Relaxed structures from a DFT study of the etch step (*Si)2(*SiCl)SiCl + H2O(g) + H2O(g) → (*Si)2(*SiCl)Si(OH) + HCl(g) + H2O(g) (H2O replacing Cl, with a second H2O as the proton's relay) on Si(100)-(2×1), with one Cl on each dimer atom

They can include metastable forms, forms that only their symmetry keeps from distorting, and reference structures, such as a clean host or a free molecule. Many lattices were held, and may come from another functional. Learned potentials proposed many of the starting structures, and made any amorphous part.

A slab (8 Cl, 20 H, 2 O and 56 Si atoms), relaxed in r2SCAN+rVV10 with the first 32 atoms held:
86
Lattice="10.8715 0 0 0 10.8715 0 0 0 27.5" pbc="T T F"
H 0.805 0.805 6.004
H 6.24 0.804 6
H 1.913 1.913 6.004
H 7.35 1.914 6
H 3.523 3.523 6.004
H 8.958 3.522 6
H 4.63 4.63 6.004
H 10.068 4.632 6
H 0.804 6.24 6
H 6.241 6.241 6.004
H 1.914 7.35 6
H 7.348 7.348 6.004
H 3.522 8.958 6
H 8.959 8.959 6.004
H 4.632 10.068 6
H 10.066 10.066 6.004
Si 0 0 6.927
Si 5.436 0 6.927
Si 2.718 2.718 6.927
Si 8.154 2.718 6.927
Si 0 5.436 6.927
Si 5.436 5.436 6.927
Si 2.718 8.154 6.927
Si 8.154 8.154 6.927
Si 4.077 1.359 8.286
Si 9.513 1.359 8.286
Si 1.359 4.077 8.286
Si 6.795 4.077 8.286
Si 4.077 6.795 8.286
Si 9.513 6.795 8.286
Si 1.359 9.513 8.286
Si 6.795 9.513 8.286
Si 8.126 0.024 9.639
Si 5.451 2.698 9.643
Si 10.854 2.739 9.643
Si 8.183 5.411 9.638
Si 2.697 5.454 9.643
Si 0.025 8.124 9.638
Si 5.412 8.182 9.639
Si 2.738 10.856 9.643
Si 1.364 1.366 10.93
Si 4.071 4.073 10.93
Si 6.8 6.797 10.901
Si 9.51 9.506 10.9
Si 6.787 1.362 11.075
Si 9.522 4.077 11.077
Si 1.361 6.789 11.078
Si 4.074 9.521 11.075
Si 5.446 5.444 12.219
Si 8.155 8.152 12.224
Si 10.865 10.86 12.216
Si 2.713 2.725 12.277
Si 5.421 0.016 12.482
Si 8.156 2.716 12.459
Si 0.015 5.424 12.488
Si 2.721 8.153 12.463
Si 9.584 1.285 13.688
Si 6.735 4.151 13.696
Si 4.15 6.723 13.697
Si 9.45 6.86 13.708
Si 6.858 9.449 13.696
Si 1.288 9.58 13.699
Si 4 1.436 13.768
Si 1.429 4.009 13.785
Si 4.964 3.247 14.948
Si 7.649 5.948 14.911
Si 5.945 7.655 14.906
Si 10.36 8.662 14.911
Si 8.652 10.367 14.903
Si 2.189 0.479 14.958
Si 0.471 2.195 14.958
Si 3.242 4.962 14.969
Cl 10.434 2.709 16.748
Cl 5.722 2.686 16.796
Cl 2.757 5.874 16.767
Cl 2.737 10.572 16.793
O 2.619 2.799 16.899
Cl 8.11 5.503 16.872
Cl 5.523 8.157 16.858
Cl 10.794 8.181 16.87
Cl 8.142 10.807 16.85
H 3.316 2.25 17.277
H 2.182 3.207 17.68
H 1.583 4.865 18.982
H 0.555 3.744 19.109
O 1.501 3.922 19.162

A slab (8 Cl, 20 H, 2 O and 56 Si atoms), relaxed in r2SCAN+rVV10 with the first 32 atoms held:
86
Lattice="10.8715 0 0 0 10.8715 0 0 0 27.5" pbc="T T F"
H 0.805 0.805 6.004
H 6.24 0.804 6
H 1.913 1.913 6.004
H 7.35 1.914 6
H 3.523 3.523 6.004
H 8.958 3.522 6
H 4.63 4.63 6.004
H 10.068 4.632 6
H 0.804 6.24 6
H 6.241 6.241 6.004
H 1.914 7.35 6
H 7.348 7.348 6.004
H 3.522 8.958 6
H 8.959 8.959 6.004
H 4.632 10.068 6
H 10.066 10.066 6.004
Si 0 0 6.927
Si 5.436 0 6.927
Si 2.718 2.718 6.927
Si 8.154 2.718 6.927
Si 0 5.436 6.927
Si 5.436 5.436 6.927
Si 2.718 8.154 6.927
Si 8.154 8.154 6.927
Si 4.077 1.359 8.286
Si 9.513 1.359 8.286
Si 1.359 4.077 8.286
Si 6.795 4.077 8.286
Si 4.077 6.795 8.286
Si 9.513 6.795 8.286
Si 1.359 9.513 8.286
Si 6.795 9.513 8.286
Si 8.135 0.018 9.642
Si 5.456 2.695 9.637
Si 10.85 2.743 9.643
Si 8.179 5.418 9.632
Si 2.694 5.459 9.647
Si 0.024 8.129 9.646
Si 5.41 8.176 9.643
Si 2.737 10.847 9.634
Si 1.357 1.352 10.912
Si 4.077 4.073 10.918
Si 6.802 6.793 10.909
Si 9.512 9.507 10.925
Si 6.792 1.357 11.066
Si 9.523 4.102 11.07
Si 1.361 6.798 11.089
Si 4.05 9.499 11.073
Si 2.718 2.703 12.232
Si 5.454 5.427 12.224
Si 8.154 8.143 12.245
Si 0.01 10.861 12.244
Si 8.159 2.737 12.437
Si 5.415 10.861 12.441
Si 0.004 5.449 12.498
Si 2.71 8.145 12.506
Si 9.569 1.315 13.673
Si 4.018 1.413 13.708
Si 1.447 4.005 13.714
Si 6.745 4.137 13.707
Si 4.163 6.692 13.708
Si 6.825 9.442 13.685
Si 9.456 6.889 13.761
Si 1.264 9.565 13.77
Si 2.215 0.504 14.925
Si 0.503 2.207 14.886
Si 4.898 3.261 14.855
Si 7.65 5.94 14.922
Si 5.934 7.639 14.917
Si 8.572 10.443 14.868
Si 3.132 5.015 15.011
Si 10.267 8.748 14.988
Cl 1.639 6.701 15.612
Cl 7.952 0.178 16.742
O 3.152 4.773 16.783
Cl 2.694 0.048 16.883
Cl 5.399 2.74 16.851
Cl 10.842 2.651 16.865
Cl 8.143 5.429 16.871
Cl 5.402 8.094 16.861
H 3.777 4.095 17.123
Cl 10.41 8.555 17.057
H 2.337 5.012 17.453
H 0.938 6.141 17.904
H 0.582 4.649 18.045
O 1.261 5.303 18.282

A slab (8 Cl, 20 H, 2 O and 56 Si atoms), relaxed in r2SCAN+rVV10 with the first 32 atoms held:
86
Lattice="10.8715 0 0 0 10.8715 0 0 0 27.5" pbc="T T F"
H 0.805 0.805 6.004
H 6.24 0.804 6
H 1.913 1.913 6.004
H 7.35 1.914 6
H 3.523 3.523 6.004
H 8.958 3.522 6
H 4.63 4.63 6.004
H 10.068 4.632 6
H 0.804 6.24 6
H 6.241 6.241 6.004
H 1.914 7.35 6
H 7.348 7.348 6.004
H 3.522 8.958 6
H 8.959 8.959 6.004
H 4.632 10.068 6
H 10.066 10.066 6.004
Si 0 0 6.927
Si 5.436 0 6.927
Si 2.718 2.718 6.927
Si 8.154 2.718 6.927
Si 0 5.436 6.927
Si 5.436 5.436 6.927
Si 2.718 8.154 6.927
Si 8.154 8.154 6.927
Si 4.077 1.359 8.286
Si 9.513 1.359 8.286
Si 1.359 4.077 8.286
Si 6.795 4.077 8.286
Si 4.077 6.795 8.286
Si 9.513 6.795 8.286
Si 1.359 9.513 8.286
Si 6.795 9.513 8.286
Si 8.138 0.016 9.641
Si 5.453 2.701 9.641
Si 10.856 2.738 9.64
Si 8.171 5.421 9.635
Si 2.698 5.459 9.646
Si 0.025 8.133 9.645
Si 5.408 8.172 9.641
Si 2.738 10.843 9.636
Si 1.36 1.347 10.917
Si 4.09 4.093 10.931
Si 6.788 6.791 10.92
Si 9.529 9.522 10.928
Si 6.786 1.349 11.06
Si 9.525 4.098 11.055
Si 1.373 6.808 11.082
Si 4.04 9.479 11.072
Si 2.725 2.711 12.223
Si 8.152 8.157 12.223
Si 5.417 5.474 12.275
Si 0.04 10.849 12.268
Si 8.166 2.728 12.413
Si 5.408 10.838 12.427
Si 0.009 5.458 12.468
Si 2.703 8.14 12.536
Si 9.571 1.316 13.656
Si 3.997 1.371 13.688
Si 1.428 4.011 13.697
Si 6.762 4.135 13.669
Si 9.452 6.889 13.721
Si 6.815 9.425 13.681
Si 4.11 6.72 13.843
Si 1.274 9.541 13.842
Si 4.984 3.154 14.828
Si 8.552 10.457 14.846
Si 0.487 2.222 14.884
Si 3.269 4.81 14.923
Si 7.676 5.917 14.896
Si 2.197 0.522 14.958
Si 5.972 7.627 14.969
Si 10.226 8.748 14.966
Cl 2.37 7.763 15.952
O 2.943 4.766 16.593
Cl 7.979 0.238 16.719
Cl 10.864 2.769 16.836
Cl 8.265 5.356 16.817
Cl 2.705 0.24 16.934
Cl 5.405 2.797 16.85
Cl 5.702 8.124 16.947
Cl 10.219 8.441 17.024
H 3.565 4.207 17.091
H 1.286 6.748 17.09
H 1.759 5.238 17.23
H 0.123 5.605 17.285
O 1.005 5.882 17.592

A slab (8 Cl, 20 H, 2 O and 56 Si atoms), relaxed in r2SCAN+rVV10 with the first 32 atoms held:
86
Lattice="10.8715 0 0 0 10.8715 0 0 0 27.5" pbc="T T F"
H 0.805 0.805 6.004
H 6.24 0.804 6
H 1.913 1.913 6.004
H 7.35 1.914 6
H 3.523 3.523 6.004
H 8.958 3.522 6
H 4.63 4.63 6.004
H 10.068 4.632 6
H 0.804 6.24 6
H 6.241 6.241 6.004
H 1.914 7.35 6
H 7.348 7.348 6.004
H 3.522 8.958 6
H 8.959 8.959 6.004
H 4.632 10.068 6
H 10.066 10.066 6.004
Si 0 0 6.927
Si 5.436 0 6.927
Si 2.718 2.718 6.927
Si 8.154 2.718 6.927
Si 0 5.436 6.927
Si 5.436 5.436 6.927
Si 2.718 8.154 6.927
Si 8.154 8.154 6.927
Si 4.077 1.359 8.286
Si 9.513 1.359 8.286
Si 1.359 4.077 8.286
Si 6.795 4.077 8.286
Si 4.077 6.795 8.286
Si 9.513 6.795 8.286
Si 1.359 9.513 8.286
Si 6.795 9.513 8.286
Si 8.139 0.016 9.64
Si 5.454 2.7 9.64
Si 10.857 2.737 9.642
Si 8.173 5.421 9.633
Si 2.698 5.46 9.645
Si 0.026 8.131 9.645
Si 5.405 8.175 9.642
Si 2.737 10.845 9.638
Si 1.363 1.349 10.923
Si 4.087 4.09 10.926
Si 6.79 6.794 10.914
Si 9.531 9.522 10.926
Si 6.787 1.348 11.059
Si 9.525 4.099 11.055
Si 1.376 6.809 11.085
Si 4.038 9.484 11.078
Si 2.73 2.713 12.228
Si 8.151 8.16 12.22
Si 5.426 5.465 12.261
Si 0.038 10.848 12.271
Si 8.161 2.731 12.411
Si 5.406 10.845 12.43
Si 0.013 5.455 12.467
Si 2.702 8.144 12.544
Si 9.567 1.319 13.653
Si 4.008 1.387 13.697
Si 1.431 4.009 13.703
Si 6.747 4.125 13.672
Si 9.457 6.893 13.711
Si 6.811 9.425 13.679
Si 4.123 6.707 13.812
Si 1.274 9.551 13.849
Si 8.545 10.465 14.841
Si 0.487 2.214 14.881
Si 4.986 3.154 14.88
Si 3.272 4.814 14.929
Si 7.686 5.908 14.875
Si 2.21 0.53 14.961
Si 5.979 7.616 14.959
Si 10.216 8.758 14.964
Cl 2.367 7.828 16.16
O 2.949 4.994 16.575
Cl 7.978 0.232 16.715
Cl 0 2.732 16.84
Cl 5.495 2.759 16.836
Cl 8.311 5.344 16.794
H 3.2 5.906 16.839
Cl 2.722 0.281 16.934
Cl 5.721 8.091 16.946
H 1.084 6.724 16.976
Cl 10.153 8.467 17.024
H 1.466 5.178 17.069
H 10.715 5.599 17.067
O 0.739 5.827 17.391

A slab (8 Cl, 20 H, 2 O and 56 Si atoms), relaxed in r2SCAN+rVV10 with the first 32 atoms held:
86
Lattice="10.8715 0 0 0 10.8715 0 0 0 27.5" pbc="T T F"
H 0.805 0.805 6.004
H 6.24 0.804 6
H 1.913 1.913 6.004
H 7.35 1.914 6
H 3.523 3.523 6.004
H 8.958 3.522 6
H 4.63 4.63 6.004
H 10.068 4.632 6
H 0.804 6.24 6
H 6.241 6.241 6.004
H 1.914 7.35 6
H 7.348 7.348 6.004
H 3.522 8.958 6
H 8.959 8.959 6.004
H 4.632 10.068 6
H 10.066 10.066 6.004
Si 0 0 6.927
Si 5.436 0 6.927
Si 2.718 2.718 6.927
Si 8.154 2.718 6.927
Si 0 5.436 6.927
Si 5.436 5.436 6.927
Si 2.718 8.154 6.927
Si 8.154 8.154 6.927
Si 4.077 1.359 8.286
Si 9.513 1.359 8.286
Si 1.359 4.077 8.286
Si 6.795 4.077 8.286
Si 4.077 6.795 8.286
Si 9.513 6.795 8.286
Si 1.359 9.513 8.286
Si 6.795 9.513 8.286
Si 8.131 0.022 9.64
Si 5.458 2.696 9.64
Si 10.848 2.742 9.641
Si 8.171 5.416 9.643
Si 2.697 5.457 9.64
Si 0.023 8.131 9.64
Si 5.414 8.176 9.642
Si 2.74 10.85 9.64
Si 1.36 1.361 10.916
Si 4.077 4.076 10.918
Si 6.788 6.792 10.925
Si 9.512 9.511 10.914
Si 6.794 1.359 11.073
Si 9.509 4.078 11.073
Si 1.362 6.795 11.073
Si 4.077 9.515 11.075
Si 10.87 0.001 12.23
Si 2.723 2.715 12.237
Si 5.425 5.434 12.249
Si 8.154 8.155 12.237
Si 5.435 0.004 12.472
Si 8.149 2.72 12.47
Si 0.003 5.432 12.464
Si 2.724 8.152 12.469
Si 9.577 1.294 13.71
Si 4.018 1.433 13.727
Si 1.435 4.015 13.71
Si 6.721 4.137 13.726
Si 4.13 6.722 13.735
Si 9.454 6.86 13.711
Si 6.863 9.451 13.717
Si 1.298 9.583 13.705
Si 2.219 0.502 14.926
Si 0.51 2.212 14.907
Si 4.913 3.243 14.948
Si 7.654 5.941 14.915
Si 5.943 7.649 14.917
Si 10.372 8.665 14.912
Si 8.66 10.372 14.927
Si 3.181 4.949 14.982
O 2.596 5.276 16.48
Cl 2.697 -0.001 16.86
Cl 0.005 2.688 16.853
Cl 5.418 2.747 16.884
Cl 8.165 5.445 16.858
Cl 5.446 8.117 16.858
Cl 0.037 8.198 16.852
Cl 8.175 10.86 16.865
H 3.045 5.871 17.114
H 0.891 4.973 17.812
H 10.67 5.922 18.321
O 0.553 5.396 18.619
H 1.761 6.309 18.954
Cl 2.932 6.997 19.039

A slab (8 Cl, 20 H, 2 O and 56 Si atoms), relaxed in r2SCAN+rVV10 with the first 32 atoms held:
86
Lattice="10.8715 0 0 0 10.8715 0 0 0 27.5" pbc="T T F"
H 0.805 0.805 6.004
H 6.24 0.804 6
H 1.913 1.913 6.004
H 7.35 1.914 6
H 3.523 3.523 6.004
H 8.958 3.522 6
H 4.63 4.63 6.004
H 10.068 4.632 6
H 0.804 6.24 6
H 6.241 6.241 6.004
H 1.914 7.35 6
H 7.348 7.348 6.004
H 3.522 8.958 6
H 8.959 8.959 6.004
H 4.632 10.068 6
H 10.066 10.066 6.004
Si 0 0 6.927
Si 5.436 0 6.927
Si 2.718 2.718 6.927
Si 8.154 2.718 6.927
Si 0 5.436 6.927
Si 5.436 5.436 6.927
Si 2.718 8.154 6.927
Si 8.154 8.154 6.927
Si 4.077 1.359 8.286
Si 9.513 1.359 8.286
Si 1.359 4.077 8.286
Si 6.795 4.077 8.286
Si 4.077 6.795 8.286
Si 9.513 6.795 8.286
Si 1.359 9.513 8.286
Si 6.795 9.513 8.286
Si 8.132 0.024 9.642
Si 5.458 2.697 9.64
Si 10.843 2.741 9.639
Si 8.175 5.414 9.641
Si 2.697 5.459 9.64
Si 0.024 8.132 9.642
Si 5.415 8.175 9.641
Si 2.742 10.842 9.639
Si 1.351 1.349 10.902
Si 4.081 4.082 10.916
Si 6.799 6.798 10.917
Si 9.513 9.515 10.917
Si 6.793 1.361 11.077
Si 9.506 4.075 11.078
Si 1.361 6.795 11.077
Si 4.078 9.505 11.079
Si 0 0.001 12.24
Si 2.709 2.71 12.204
Si 5.441 5.443 12.24
Si 8.156 8.16 12.238
Si 5.435 0 12.468
Si 8.139 2.726 12.483
Si 0 5.433 12.467
Si 2.729 8.138 12.484
Si 9.57 1.295 13.719
Si 4.004 1.442 13.686
Si 1.442 4.004 13.688
Si 6.708 4.156 13.737
Si 4.158 6.711 13.743
Si 9.446 6.859 13.716
Si 6.859 9.445 13.721
Si 1.297 9.571 13.717
Si 2.216 0.511 14.903
Si 0.51 2.217 14.901
Si 7.653 5.95 14.941
Si 10.365 8.661 14.922
Si 8.661 10.364 14.928
Si 4.934 3.192 14.96
Si 3.191 4.933 14.958
Si 5.936 7.669 14.965
Cl 5.734 2.204 16.601
Cl 2.256 5.707 16.63
Cl 8.309 5.425 16.837
Cl 5.446 8.337 16.842
Cl 2.686 0.03 16.863
Cl 0.031 2.694 16.862
Cl 10.808 8.25 16.888
Cl 8.282 10.796 16.904
O 5.134 5.167 17.273
H 6.014 4.951 17.602
H 4.528 4.558 17.737
H 3.414 2.301 18.105
H 2.318 3.367 18.118
O 3.258 3.235 18.288

A slab (8 Cl, 20 H, 2 O and 56 Si atoms), relaxed in r2SCAN+rVV10 with the first 32 atoms held:
86
Lattice="10.8715 0 0 0 10.8715 0 0 0 27.5" pbc="T T F"
H 0.805 0.805 6.004
H 6.24 0.804 6
H 1.913 1.913 6.004
H 7.35 1.914 6
H 3.523 3.523 6.004
H 8.958 3.522 6
H 4.63 4.63 6.004
H 10.068 4.632 6
H 0.804 6.24 6
H 6.241 6.241 6.004
H 1.914 7.35 6
H 7.348 7.348 6.004
H 3.522 8.958 6
H 8.959 8.959 6.004
H 4.632 10.068 6
H 10.066 10.066 6.004
Si 0 0 6.927
Si 5.436 0 6.927
Si 2.718 2.718 6.927
Si 8.154 2.718 6.927
Si 0 5.436 6.927
Si 5.436 5.436 6.927
Si 2.718 8.154 6.927
Si 8.154 8.154 6.927
Si 4.077 1.359 8.286
Si 9.513 1.359 8.286
Si 1.359 4.077 8.286
Si 6.795 4.077 8.286
Si 4.077 6.795 8.286
Si 9.513 6.795 8.286
Si 1.359 9.513 8.286
Si 6.795 9.513 8.286
Si 8.135 0.019 9.641
Si 5.455 2.696 9.637
Si 10.85 2.744 9.643
Si 8.179 5.418 9.632
Si 2.694 5.459 9.647
Si 0.025 8.129 9.646
Si 5.409 8.176 9.642
Si 2.736 10.848 9.634
Si 1.358 1.353 10.913
Si 4.077 4.073 10.919
Si 6.801 6.794 10.907
Si 9.514 9.509 10.924
Si 6.792 1.357 11.066
Si 9.524 4.102 11.071
Si 1.362 6.798 11.089
Si 4.049 9.5 11.072
Si 2.717 2.705 12.234
Si 5.455 5.429 12.224
Si 8.153 8.146 12.241
Si 0.011 10.862 12.243
Si 8.159 2.737 12.436
Si 5.414 10.862 12.441
Si 0.005 5.45 12.498
Si 2.711 8.146 12.506
Si 9.57 1.315 13.672
Si 4.017 1.412 13.709
Si 1.447 4.008 13.719
Si 6.746 4.137 13.706
Si 4.167 6.696 13.708
Si 6.826 9.443 13.684
Si 9.454 6.892 13.755
Si 1.263 9.565 13.769
Si 2.215 0.502 14.926
Si 0.504 2.206 14.887
Si 4.899 3.26 14.856
Si 7.654 5.94 14.919
Si 5.938 7.641 14.918
Si 8.573 10.444 14.868
Si 3.139 5.016 15.008
Si 10.266 8.747 14.985
Cl 1.648 6.726 15.59
Cl 7.959 0.183 16.742
O 3.156 4.802 16.78
Cl 2.694 0.044 16.883
Cl 10.842 2.648 16.868
Cl 5.399 2.748 16.853
Cl 8.167 5.43 16.865
Cl 5.413 8.102 16.862
H 3.774 4.119 17.124
Cl 10.398 8.541 17.055
H 2.318 5.035 17.44
H 0.91 6.149 17.837
H 0.568 4.651 17.982
O 1.234 5.316 18.226

A slab (8 Cl, 20 H, 2 O and 56 Si atoms), relaxed in r2SCAN+rVV10 with the first 32 atoms held:
86
Lattice="10.8715 0 0 0 10.8715 0 0 0 27.5" pbc="T T F"
H 0.805 0.805 6.004
H 6.24 0.804 6
H 1.913 1.913 6.004
H 7.35 1.914 6
H 3.523 3.523 6.004
H 8.958 3.522 6
H 4.63 4.63 6.004
H 10.068 4.632 6
H 0.804 6.24 6
H 6.241 6.241 6.004
H 1.914 7.35 6
H 7.348 7.348 6.004
H 3.522 8.958 6
H 8.959 8.959 6.004
H 4.632 10.068 6
H 10.066 10.066 6.004
Si 0 0 6.927
Si 5.436 0 6.927
Si 2.718 2.718 6.927
Si 8.154 2.718 6.927
Si 0 5.436 6.927
Si 5.436 5.436 6.927
Si 2.718 8.154 6.927
Si 8.154 8.154 6.927
Si 4.077 1.359 8.286
Si 9.513 1.359 8.286
Si 1.359 4.077 8.286
Si 6.795 4.077 8.286
Si 4.077 6.795 8.286
Si 9.513 6.795 8.286
Si 1.359 9.513 8.286
Si 6.795 9.513 8.286
Si 8.132 0.022 9.641
Si 5.458 2.695 9.64
Si 10.849 2.74 9.641
Si 8.176 5.414 9.64
Si 2.697 5.458 9.641
Si 0.022 8.131 9.64
Si 5.414 8.175 9.642
Si 2.741 10.85 9.639
Si 1.36 1.358 10.917
Si 4.079 4.077 10.918
Si 6.797 6.794 10.917
Si 9.513 9.511 10.917
Si 6.794 1.359 11.074
Si 9.511 4.077 11.074
Si 1.36 6.797 11.074
Si 4.077 9.515 11.074
Si 2.719 2.717 12.236
Si 5.441 5.433 12.238
Si 8.154 8.154 12.237
Si 0.003 10.867 12.236
Si 5.437 0 12.473
Si 8.15 2.718 12.47
Si 10.869 5.439 12.467
Si 2.718 8.158 12.469
Si 9.575 1.288 13.709
Si 4.011 1.426 13.721
Si 1.423 4.013 13.709
Si 6.731 4.144 13.727
Si 4.15 6.735 13.709
Si 9.446 6.863 13.718
Si 6.863 9.446 13.721
Si 1.292 9.577 13.725
Si 2.208 0.511 14.93
Si 0.496 2.216 14.915
Si 4.923 3.23 14.93
Si 3.219 4.943 14.912
Si 7.657 5.939 14.939
Si 5.943 7.648 14.935
Si 10.368 8.654 14.941
Si 8.659 10.368 14.933
Cl 10.855 2.72 16.843
Cl 2.721 5.46 16.841
Cl 2.693 0.04 16.878
Cl 8.155 0.008 16.858
Cl 5.382 2.758 16.886
Cl 8.171 5.444 16.867
Cl 5.441 8.145 16.864
Cl 10.863 8.139 16.867
H 0.065 5.306 18.111
H 2.975 3.313 18.674
O 0.209 5.284 19.061
H 0.899 4.611 19.182
H 1.978 2.333 19.286
O 2.289 3.242 19.348

A slab (7 Cl, 17 H, 1 O and 56 Si atoms), relaxed in r2SCAN+rVV10 with the first 32 atoms held:
81
Lattice="10.8715 0 0 0 10.8715 0 0 0 27.5" pbc="T T F"
H 0.805 0.805 6.004
H 6.24 0.804 6
H 1.913 1.913 6.004
H 7.35 1.914 6
H 3.523 3.523 6.004
H 8.958 3.522 6
H 4.63 4.63 6.004
H 10.068 4.632 6
H 0.804 6.24 6
H 6.241 6.241 6.004
H 1.914 7.35 6
H 7.348 7.348 6.004
H 3.522 8.958 6
H 8.959 8.959 6.004
H 4.632 10.068 6
H 10.066 10.066 6.004
Si 0 0 6.927
Si 5.436 0 6.927
Si 2.718 2.718 6.927
Si 8.154 2.718 6.927
Si 0 5.436 6.927
Si 5.436 5.436 6.927
Si 2.718 8.154 6.927
Si 8.154 8.154 6.927
Si 4.077 1.359 8.286
Si 9.513 1.359 8.286
Si 1.359 4.077 8.286
Si 6.795 4.077 8.286
Si 4.077 6.795 8.286
Si 9.513 6.795 8.286
Si 1.359 9.513 8.286
Si 6.795 9.513 8.286
Si 8.132 0.021 9.64
Si 5.459 2.693 9.639
Si 10.851 2.739 9.641
Si 8.178 5.413 9.64
Si 2.696 5.457 9.639
Si 0.02 8.132 9.641
Si 5.414 8.176 9.64
Si 2.738 10.853 9.642
Si 1.36 1.363 10.925
Si 4.075 4.071 10.913
Si 6.796 6.793 10.914
Si 9.51 9.512 10.921
Si 6.797 1.357 11.074
Si 9.515 4.075 11.074
Si 1.357 6.794 11.071
Si 4.078 9.516 11.071
Si -0.001 -0.001 12.24
Si 2.718 2.724 12.247
Si 5.441 5.425 12.225
Si 8.149 8.152 12.241
Si 5.437 0 12.472
Si 8.158 2.713 12.47
Si 0.003 5.431 12.471
Si 2.72 8.155 12.459
Si 9.582 1.291 13.725
Si 4.018 1.429 13.722
Si 1.431 4.021 13.734
Si 6.729 4.134 13.712
Si 4.138 6.715 13.691
Si 9.449 6.857 13.714
Si 6.86 9.448 13.729
Si 1.297 9.576 13.714
Si 2.218 0.503 14.925
Si 0.509 2.216 14.933
Si 4.923 3.239 14.928
Si 7.651 5.932 14.918
Si 5.929 7.63 14.902
Si 10.376 8.65 14.927
Si 8.664 10.362 14.936
Si 3.211 4.956 14.963
O 2.737 5.36 16.484
Cl 2.715 0.001 16.86
Cl 0.024 2.704 16.872
Cl 5.425 2.752 16.87
Cl 8.136 5.444 16.858
Cl 5.354 8.039 16.854
Cl 0.011 8.131 16.854
Cl 8.157 10.844 16.872
H 3.333 5.898 17.017
